Relaxed surfaces of LiNbO3 (R3c)

Miller indices refer to the conventional cell with roughly a = 5.2 Å, c = 13.9 Å. A slab's termination, or an adsorbate's site, needn't be the most stable one. Unless it was free, the lattice is the bulk crystal's, which may come from another functional.

A (01-12) slab (6 Li, 6 Nb and 18 O atoms), relaxed in r2SCAN with the first 10 atoms held:
30
Lattice="5.1374 0 0 0 5.4972 0 0 0 25.0335" pbc="T T F"
O 4.14 1.815 11.136
O 3.566 4.564 11.136
Nb 0 0.361 11.783
Nb 2.569 3.11 11.783
O 1.65 1.206 12.088
O 0.918 3.954 12.088
O 4.485 0.273 13.542
O 3.221 3.022 13.542
Li 2.569 0.912 13.898
Li 0 3.661 13.898
O 1.17 1.306 7.283
O 1.399 4.054 7.283
Nb 2.456 2.702 8.024
Nb 0.112 5.45 8.024
O 3.671 1.014 8.155
O 4.035 3.763 8.155
O 1.875 2.659 9.765
O 0.694 5.407 9.765
Li 2.63 0.547 10.138
Li 5.076 3.296 10.138
O 0.994 2.181 14.895
O 1.575 4.93 14.895
Nb 0 0.733 15.584
Nb 2.568 3.482 15.584
O 3.458 1.57 15.87
O 4.248 4.318 15.87
O 0.62 0.574 17.293
O 1.948 3.323 17.293
Li 2.265 1.44 17.426
Li 0.303 4.189 17.426

A (11-20) slab (8 Li, 8 Nb and 24 O atoms), relaxed in r2SCAN:
40
Lattice="5.4972 0 0 0.6959 7.4918 0 0 0 25.7867" pbc="T T F"
O 4.42 3.709 7.428
O 4.988 7.027 8.126
O 2.453 1.801 8.376
Nb 3.331 3.594 8.751
O 2.767 5.528 8.949
Nb 3.532 7.456 8.995
Li 0.843 6.037 9.084
Li 0.652 2.054 9.215
O 0.796 0.262 9.949
O 4.559 3.076 10.058
O 1.765 3.219 10.538
O 3.538 0.274 10.694
O 5.677 5.544 10.936
Nb 5.483 0.029 11.603
Li 3.265 2.229 11.554
Nb 0.366 3.78 11.591
Li 3.723 5.904 11.768
O 5.409 1.785 12.247
O 3.919 4.077 12.532
O 2.136 6.846 12.601
O 4.884 6.846 13.185
O 1.171 4.077 13.255
O 2.66 1.785 13.54
Li 0.974 5.904 14.019
Nb 2.735 0.029 14.183
Li 0.516 2.229 14.233
Nb 3.115 3.78 14.196
O 2.929 5.544 14.851
O 0.789 0.274 15.093
O 4.514 3.219 15.249
O 1.811 3.076 15.729
O 3.544 0.262 15.837
Li 3.401 2.054 16.571
Li 3.591 6.037 16.703
O 5.516 5.528 16.837
Nb 0.784 7.456 16.791
Nb 0.582 3.594 17.035
O 5.201 1.801 17.411
O 2.239 7.027 17.66
O 1.672 3.709 18.358

A (02-21) slab (10 Li, 10 Nb and 30 O atoms), relaxed in r2SCAN with the first 20 atoms held:
50
Lattice="5.1374 0 0 -2.5687 9.3746 0 0 0 25.3606" pbc="T T F"
O 4.14 2.906 10.685
O 0.918 5.247 10.703
Nb 2.569 4.351 10.761
O -0.653 7.493 11.311
Li 2.569 8.22 11.381
O 3.566 0.386 11.783
O 1.65 2.727 11.801
Nb 0 1.831 11.859
O 3.221 4.973 12.409
Li 0 5.701 12.479
O 0.918 0.207 12.899
O 1.571 7.241 12.881
Nb 0 8.686 12.958
O -0.653 2.454 13.507
Li 2.569 3.181 13.577
O 0.998 4.722 13.98
O -0.918 7.062 13.997
Nb 2.569 6.167 14.056
O 0.653 9.309 14.605
Li 0 0.662 14.676
O 2.808 3.517 6.573
O 0.852 1.04 7.19
Nb 2.286 2.208 7.634
Li 2.444 5.183 7.669
O 0.709 5.763 8.191
O 3.606 1.058 8.328
O -1.217 7.895 8.365
Nb -2.479 9.298 8.649
O 1.78 3.148 9.151
Li 0.05 4.07 9.298
O 3.537 5.329 9.489
Nb -0.039 6.807 9.474
O 1.471 8.053 9.511
O 0.77 0.676 10.149
Li 2.62 1.396 10.454
O 1.527 2.22 15.148
O 3.463 4.67 15.168
Nb 0.017 3.696 15.252
Li -0.06 7.766 15.599
O 1.738 6.856 15.679
O -1.481 9.029 16.229
O 4.192 2.143 16.326
Nb 2.511 1.243 16.475
O 0.645 4.323 16.818
Li 2.386 5.105 16.994
Nb 2.358 7.994 17.096
O 0.849 8.972 17.493
O 1.808 1.914 17.946
Li 0.177 2.767 17.863
O 2.91 6.706 18.173

A (11-23) slab (10 Li, 10 Nb and 30 O atoms), relaxed in r2SCAN with the first 20 atoms held:
50
Lattice="5.4972 0 0 2.4006 8.5684 0 0 0 26.0792" pbc="T T F"
O 1.206 1.362 11.33
Li 6.061 6.003 11.433
O 2.674 6.745 11.399
O 3.954 2.02 11.65
O 1.815 4.159 11.631
Nb 5.859 2.979 11.777
O 4.564 4.675 11.882
O 5.422 7.881 11.951
Li 3.313 8.313 12.556
Nb 3.11 5.289 12.9
O 5.77 2.797 13.645
O 6.703 5.982 13.576
Li 3.661 2.055 13.679
O 4.912 0.211 13.877
O 3.954 6.64 13.895
Nb 5.859 7.6 14.023
O 2.163 0.727 14.128
O 3.022 3.933 14.197
Li 6.409 4.365 14.802
Nb 0.709 1.341 15.146
O 5.335 4.136 6.846
Li 5.741 7.837 8.227
Nb 5.273 4.631 8.49
O 6.48 6.105 8.822
O 3.519 5.265 8.981
Li 0.738 1.446 9.215
O 2.63 1.928 9.25
O 4.157 7.975 9.162
O 7.004 8.546 9.476
O 5.486 3.181 9.645
Nb 2.69 6.955 9.598
Li 3.151 3.548 10.256
Nb 3.101 0.776 10.605
O 4.36 1.943 15.842
Li 3.807 6.432 15.845
O 5.743 7.373 15.851
O 1.596 2.647 16.08
O 4.974 4.749 16.31
Nb 3.43 3.552 16.502
O 3.127 8.475 16.468
O 2.265 5.287 16.565
Li 3.952 0.281 16.852
Nb 6.177 5.675 17.637
O 3.353 3.094 18.183
O 4.461 6.59 18.305
Nb 3.249 7.973 18.316
O 6.968 7.403 18.451
O 6.366 4.465 18.868
Li 1.713 2.737 19.129
O 1.292 0.863 19.215
